Relaxed structures: Si0.71875Ge0.15625Sn0.125/Si0.78125Ge0.15625Sn0.0625 on Si0.875Sn0.125(001)

Each layer is strained to the substrate's lattice, and an alloy is one quasirandom cell.

Bulk Si0.71875Ge0.15625Sn0.125, strained in its (001) plane (5 Ge, 23 Si and 4 Sn atoms), relaxed in r2SCAN+rVV10:
32
Lattice="7.8758 0 0 0 7.8758 0 0 0 11.2473" pbc="T T T"
Si 0.039 0.053 0.648
Ge 4.027 3.892 0.574
Si 7.787 3.894 0.565
Si 3.895 0.058 0.651
Si 1.96 0.134 2.026
Ge 5.913 0.1 1.997
Si 5.942 3.827 2.005
Sn 1.938 3.829 2.058
Si 5.947 1.983 3.482
Sn 5.923 5.88 3.527
Si 1.934 1.854 3.581
Sn 1.958 6.032 3.619
Si 0.005 1.944 4.923
Ge 3.939 1.947 4.87
Si 3.962 5.915 5.126
Si 7.854 5.916 5.177
Ge 3.94 0.036 6.408
Si 0 0.056 6.384
Si 0.021 3.873 6.368
Ge 3.916 3.892 6.386
Si 5.941 0.141 7.685
Si 5.935 3.801 7.693
Si 1.936 0.02 7.787
Si 1.938 3.914 7.792
Si 5.917 1.949 9.122
Si 1.957 1.967 9.139
Sn 5.918 5.931 9.111
Si 1.95 5.906 9.153
Si 3.946 1.933 10.439
Si 7.865 1.955 10.468
Si 0.095 5.925 10.613
Si 3.837 5.95 10.581

Bulk Si0.78125Ge0.15625Sn0.0625, strained in its (001) plane (5 Ge, 25 Si and 2 Sn atoms), relaxed in r2SCAN+rVV10:
32
Lattice="7.8758 0 0 0 7.8758 0 0 0 10.9944" pbc="T T T"
Si 3.944 3.995 0.685
Si 7.871 3.98 0.713
Ge 0.015 7.833 0.742
Si 3.925 7.81 0.712
Si 5.886 3.964 2.042
Ge 1.99 3.985 2.072
Si 2.016 7.835 2.092
Si 5.862 7.852 2.065
Si 5.787 1.97 3.336
Si 2.086 1.95 3.369
Si 5.899 5.909 3.445
Si 1.975 5.931 3.472
Si 3.947 1.966 4.806
Sn 7.864 1.959 4.812
Si 0.014 5.916 4.786
Si 3.924 5.911 4.787
Si 3.944 3.965 6.127
Si 7.871 4.077 6.224
Si 3.925 7.849 6.156
Si 0.016 7.736 6.255
Si 5.884 4.086 7.471
Si 5.888 7.73 7.481
Ge 1.992 3.964 7.574
Si 1.987 7.846 7.582
Si 1.974 1.947 8.92
Sn 5.905 1.971 8.874
Si 5.882 5.907 8.947
Si 1.989 5.926 8.977
Si 3.94 5.91 10.306
Si 7.871 5.89 10.29
Ge 0.103 1.989 10.383
Ge 3.837 1.958 10.403

A superlattice of the two layers (15 Ge, 71 Si and 10 Sn atoms), relaxed in r2SCAN:
96
Lattice="7.8758 0 0 0 7.8758 0 0 0 33.3625" pbc="T T T"
Ge 4.063 3.897 0.568
Si 7.741 4.031 0.647
Si 3.937 0.045 0.655
Si 0.009 7.807 0.751
Si 1.985 0.077 2.03
Sn 1.955 3.879 2.043
Ge 5.895 0.091 2.073
Si 5.917 3.841 2.071
Si 1.927 1.858 3.532
Si 5.948 1.987 3.523
Sn 5.887 5.878 3.599
Sn 1.993 6.025 3.676
Si 0.021 1.945 4.927
Ge 3.917 1.95 4.871
Si 3.96 5.913 5.21
Si 7.859 5.914 5.191
Si 0.006 0.057 6.391
Ge 3.931 0.055 6.439
Si 0.027 3.87 6.379
Ge 3.909 3.875 6.422
Si 5.947 0.15 7.695
Si 5.941 3.794 7.707
Si 1.927 0.025 7.806
Si 1.932 3.911 7.812
Si 5.924 1.95 9.136
Sn 5.922 5.934 9.12
Si 1.951 1.968 9.151
Si 1.946 5.908 9.16
Si 3.943 1.932 10.436
Si 7.869 1.958 10.479
Si 0.1 5.925 10.626
Si 3.831 5.953 10.582
Ge 4.019 3.89 11.812
Si 7.795 3.89 11.822
Si 0.048 0.061 11.9
Si 3.888 0.064 11.895
Ge 5.912 0.104 13.22
Si 5.934 3.823 13.232
Si 1.963 0.152 13.288
Sn 1.945 3.809 13.32
Si 5.936 1.98 14.699
Sn 5.926 5.882 14.73
Sn 1.958 6.031 14.844
Si 1.949 1.852 14.879
Ge 3.987 1.941 16.164
Si 7.837 1.96 16.151
Si 3.975 5.921 16.328
Si 7.846 5.902 16.378
Ge 7.834 0.051 17.648
Si 3.971 3.937 17.553
Si 7.844 3.881 17.578
Si 3.981 7.864 17.61
Si 2.018 0.014 18.933
Ge 1.99 3.909 18.912
Si 5.887 3.926 18.938
Si 5.859 0.005 19.012
Si 2.092 1.94 20.279
Si 5.779 1.978 20.274
Si 1.973 5.922 20.262
Si 5.904 5.895 20.317
Si 0.031 5.91 21.629
Si 3.908 5.904 21.625
Si 3.94 1.966 21.716
Sn 7.87 1.96 21.708
Si 3.934 3.976 22.995
Si 3.919 7.832 23.021
Si 0.003 4.086 23.089
Si 0.022 7.721 23.115
Si 5.884 4.092 24.326
Si 5.89 7.72 24.336
Ge 1.991 3.968 24.438
Si 1.986 7.839 24.446
Sn 5.904 1.969 25.73
Si 1.973 1.949 25.774
Si 1.987 5.922 25.831
Si 5.883 5.904 25.803
Si 3.936 5.908 27.147
Si 7.874 5.885 27.133
Ge 0.109 1.994 27.242
Ge 3.83 1.962 27.263
Si 3.941 4.011 28.532
Si 3.91 7.797 28.545
Si 7.875 3.995 28.564
Ge 0.028 7.819 28.572
Ge 1.992 4.015 29.931
Si 5.885 3.983 29.881
Si 2.013 7.813 29.949
Si 5.864 7.844 29.853
Si 5.791 1.95 31.102
Si 2.089 1.953 31.171
Si 5.896 5.947 31.272
Si 1.974 5.936 31.395
Si 3.967 1.929 32.559
Sn 7.853 1.95 32.575
Si 7.831 5.947 32.676
Si 3.975 5.951 32.675
